Relaxed structures: La2Ru2CGe2

In La2Ru2CGe2, one C atom in 4 was replaced by B, P or S. All runs used one cell of 28 atoms, in which the atoms and the lattice relaxed.

La2Ru2CGe2 (C2/m), relaxed in r2SCAN:
{"group": "C2/m", "cell": {"a": 11.408, "b": 4.207, "c": 7.26, "beta": 127.32}, "sites": [["C", "2a", 0, 0, 0], ["Ge", "4i", 0.1779, 0, 0.7276], ["La", "4i", 0.0571, 0.5, 0.2984], ["Ru", "4i", 0.1906, 0, 0.0806]]}

La2Ru2CGe2 (C2/m), relaxed in PBEsol:
{"group": "C2/m", "cell": {"a": 11.265, "b": 4.196, "c": 7.181, "beta": 128.33}, "sites": [["C", "2a", 0, 0, 0], ["Ge", "4i", 0.1689, 0, 0.7179], ["La", "4i", 0.059, 0.5, 0.2962], ["Ru", "4i", 0.1952, 0, 0.0861]]}

La2Ru2CGe2 (C2/m), relaxed in r2SCAN+SOC:
{"group": "C2/m", "cell": {"a": 11.409, "b": 4.205, "c": 7.26, "beta": 127.33}, "sites": [["C", "2a", 0, 0, 0], ["Ge", "4i", 0.1776, 0, 0.7273], ["La", "4i", 0.0573, 0.5, 0.2985], ["Ru", "4i", 0.1907, 0, 0.0807]]}

La2Ru2CGe2 (C2/m), relaxed in HSE06:
{"group": "C2/m", "cell": {"a": 11.33, "b": 4.22, "c": 7.237, "beta": 128.11}, "sites": [["C", "2a", 0, 0, 0], ["Ge", "4i", 0.1743, 0, 0.7273], ["La", "4i", 0.0572, 0.5, 0.2963], ["Ru", "4i", 0.1926, 0, 0.0848]]}

B substituting for C in La2Ru2CGe2 (C2/m), 1 in 4, relaxed in r2SCAN:
{"group": "C2/m", "cell": {"a": 14.57, "b": 8.483, "c": 11.429, "beta": 127.97}, "sites": [["B", "2a", 0, 0, 0], ["C", "2b", 0, 0.5, 0], ["C", "4h", 0, 0.25, 0.5], ["Ge", "4i", 0.1347, 0, 0.823], ["Ge", "4i", 0.1354, 0.5, 0.8219], ["Ge", "8j", 0.1356, 0.2508, 0.3222], ["La", "4i", 0.1484, 0, 0.5582], ["La", "4i", 0.1487, 0.5, 0.557], ["La", "8j", 0.1499, 0.2528, 0.057], ["Ru", "4i", 0.0414, 0.5, 0.1914], ["Ru", "4i", 0.044, 0, 0.2], ["Ru", "8j", 0.0409, 0.2505, 0.691]]}

B substituting for C in La2Ru2CGe2 (C2/m), 1 in 4, relaxed in PBEsol:
{"group": "C2/m", "cell": {"a": 14.412, "b": 8.472, "c": 11.281, "beta": 129.11}, "sites": [["B", "2a", 0, 0, 0], ["C", "2b", 0, 0.5, 0], ["C", "4h", 0, 0.25, 0.5], ["Ge", "4i", 0.1396, 0, 0.8331], ["Ge", "4i", 0.1407, 0.5, 0.8316], ["Ge", "8j", 0.1408, 0.2509, 0.3321], ["La", "4i", 0.1474, 0, 0.5604], ["La", "4i", 0.1479, 0.5, 0.5595], ["La", "8j", 0.1489, 0.253, 0.0596], ["Ru", "4i", 0.0443, 0.5, 0.1964], ["Ru", "4i", 0.0474, 0, 0.2054], ["Ru", "8j", 0.044, 0.2505, 0.6961]]}

B substituting for C in La2Ru2CGe2 (C2/m), 1 in 4, relaxed in HSE06:
{"group": "C2/m", "cell": {"a": 14.521, "b": 8.517, "c": 11.339, "beta": 128.85}, "sites": [["B", "2a", 0, 0, 0], ["C", "2b", 0, 0.5, 0], ["C", "4h", 0, 0.2499, 0.5], ["Ge", "4i", 0.1352, 0, 0.8288], ["Ge", "4i", 0.1359, 0.5, 0.8267], ["Ge", "8j", 0.136, 0.2505, 0.3272], ["La", "4i", 0.1475, 0, 0.5589], ["La", "4i", 0.1478, 0.5, 0.5575], ["La", "8j", 0.149, 0.2528, 0.0577], ["Ru", "4i", 0.0445, 0.5, 0.1944], ["Ru", "4i", 0.0472, 0, 0.2035], ["Ru", "8j", 0.0438, 0.2505, 0.6939]]}

P substituting for C in La2Ru2CGe2 (C2/m), 1 in 4, relaxed in r2SCAN:
{"group": "C2/m", "cell": {"a": 14.58, "b": 8.478, "c": 11.507, "beta": 127.39}, "sites": [["C", "2b", 0, 0.5, 0], ["C", "4h", 0, 0.2519, 0.5], ["Ge", "4i", 0.1333, 0, 0.8155], ["Ge", "4i", 0.1351, 0.5, 0.8191], ["Ge", "8j", 0.1391, 0.2554, 0.3278], ["La", "4i", 0.1483, 0, 0.5561], ["La", "4i", 0.15, 0.5, 0.5579], ["La", "8j", 0.1544, 0.2601, 0.061], ["P", "2a", 0, 0, 0], ["Ru", "4i", 0.0402, 0.5, 0.1898], ["Ru", "4i", 0.0492, 0, 0.2181], ["Ru", "8j", 0.0391, 0.2509, 0.6882]]}

P substituting for C in La2Ru2CGe2 (C2/m), 1 in 4, relaxed in PBEsol:
{"group": "C2/m", "cell": {"a": 14.421, "b": 8.465, "c": 11.36, "beta": 128.4}, "sites": [["C", "2b", 0, 0.5, 0], ["C", "4h", 0, 0.2517, 0.5], ["Ge", "4i", 0.1383, 0, 0.825], ["Ge", "4i", 0.1398, 0.5, 0.8267], ["Ge", "8j", 0.1437, 0.255, 0.3359], ["La", "4i", 0.1473, 0, 0.5586], ["La", "4i", 0.1488, 0.5, 0.5594], ["La", "8j", 0.153, 0.2602, 0.0618], ["P", "2a", 0, 0, 0], ["Ru", "4i", 0.0429, 0.5, 0.1944], ["Ru", "4i", 0.0516, 0, 0.2223], ["Ru", "8j", 0.0417, 0.2508, 0.6927]]}

P substituting for C in La2Ru2CGe2 (C2/m), 1 in 4, relaxed in HSE06:
{"group": "C2/m", "cell": {"a": 14.543, "b": 8.493, "c": 11.428, "beta": 128.08}, "sites": [["C", "2b", 0, 0.5, 0], ["C", "4h", 0, 0.2515, 0.5], ["Ge", "4i", 0.1343, 0, 0.8195], ["Ge", "4i", 0.1352, 0.5, 0.8215], ["Ge", "8j", 0.1391, 0.2547, 0.3311], ["La", "4i", 0.1478, 0, 0.5572], ["La", "4i", 0.1492, 0.5, 0.5583], ["La", "8j", 0.1535, 0.2601, 0.0611], ["P", "2a", 0, 0, 0], ["Ru", "4i", 0.0422, 0.5, 0.1918], ["Ru", "4i", 0.05, 0, 0.2183], ["Ru", "8j", 0.0407, 0.2506, 0.6898]]}

S substituting for C in La2Ru2CGe2 (C2/m), 1 in 4, relaxed in r2SCAN:
{"group": "C2/m", "cell": {"a": 14.564, "b": 8.436, "c": 11.539, "beta": 127.25}, "sites": [["C", "2b", 0, 0.5, 0], ["C", "4h", 0, 0.2518, 0.5], ["Ge", "4i", 0.1351, 0, 0.8155], ["Ge", "4i", 0.1369, 0.5, 0.8195], ["Ge", "8j", 0.1395, 0.2566, 0.3283], ["La", "4i", 0.1487, 0, 0.5558], ["La", "4i", 0.1494, 0.5, 0.5568], ["La", "8j", 0.1527, 0.2555, 0.0616], ["Ru", "4i", 0.0378, 0.5, 0.1879], ["Ru", "4i", 0.05, 0, 0.2232], ["Ru", "8j", 0.0391, 0.2503, 0.6875], ["S", "2a", 0, 0, 0]]}

S substituting for C in La2Ru2CGe2 (C2/m), 1 in 4, relaxed in PBEsol:
{"group": "C2/m", "cell": {"a": 14.403, "b": 8.42, "c": 11.388, "beta": 128.22}, "sites": [["C", "2b", 0, 0.5, 0], ["C", "4h", 0, 0.2515, 0.5], ["Ge", "4i", 0.1402, 0, 0.8245], ["Ge", "4i", 0.141, 0.5, 0.8265], ["Ge", "8j", 0.1438, 0.2558, 0.3359], ["La", "4i", 0.1476, 0, 0.558], ["La", "4i", 0.148, 0.5, 0.5578], ["La", "8j", 0.1511, 0.2553, 0.0613], ["Ru", "4i", 0.041, 0.5, 0.1926], ["Ru", "4i", 0.0515, 0, 0.2253], ["Ru", "8j", 0.0416, 0.2501, 0.6919], ["S", "2a", 0, 0, 0]]}

S substituting for C in La2Ru2CGe2 (C2/m), 1 in 4, relaxed in r2SCAN+SOC:
{"group": "C2/m", "cell": {"a": 14.555, "b": 8.43, "c": 11.539, "beta": 127.19}, "sites": [["C", "2b", 0, 0.5, 0], ["C", "4h", 0, 0.2518, 0.5], ["Ge", "4i", 0.135, 0, 0.8154], ["Ge", "4i", 0.1369, 0.5, 0.8194], ["Ge", "8j", 0.1395, 0.2566, 0.3283], ["La", "4i", 0.1487, 0, 0.5558], ["La", "4i", 0.1494, 0.5, 0.5568], ["La", "8j", 0.1528, 0.2555, 0.0616], ["Ru", "4i", 0.0379, 0.5, 0.1878], ["Ru", "4i", 0.05, 0, 0.223], ["Ru", "8j", 0.0392, 0.2503, 0.6875], ["S", "2a", 0, 0, 0]]}

S substituting for C in La2Ru2CGe2 (C2/m), 1 in 4, relaxed in HSE06:
{"group": "C2/m", "cell": {"a": 14.529, "b": 8.442, "c": 11.46, "beta": 127.86}, "sites": [["C", "2b", 0, 0.5, 0], ["C", "4h", 0, 0.2509, 0.5], ["Ge", "4i", 0.1353, 0, 0.8185], ["Ge", "4i", 0.1367, 0.5, 0.8211], ["Ge", "8j", 0.1397, 0.2559, 0.3313], ["La", "4i", 0.1483, 0.5, 0.5568], ["La", "4i", 0.1484, 0, 0.5572], ["La", "8j", 0.1518, 0.2551, 0.0619], ["Ru", "4i", 0.0393, 0.5, 0.1892], ["Ru", "4i", 0.0505, 0, 0.2229], ["Ru", "8j", 0.04, 0.2496, 0.6885], ["S", "2a", 0, 0, 0]]}
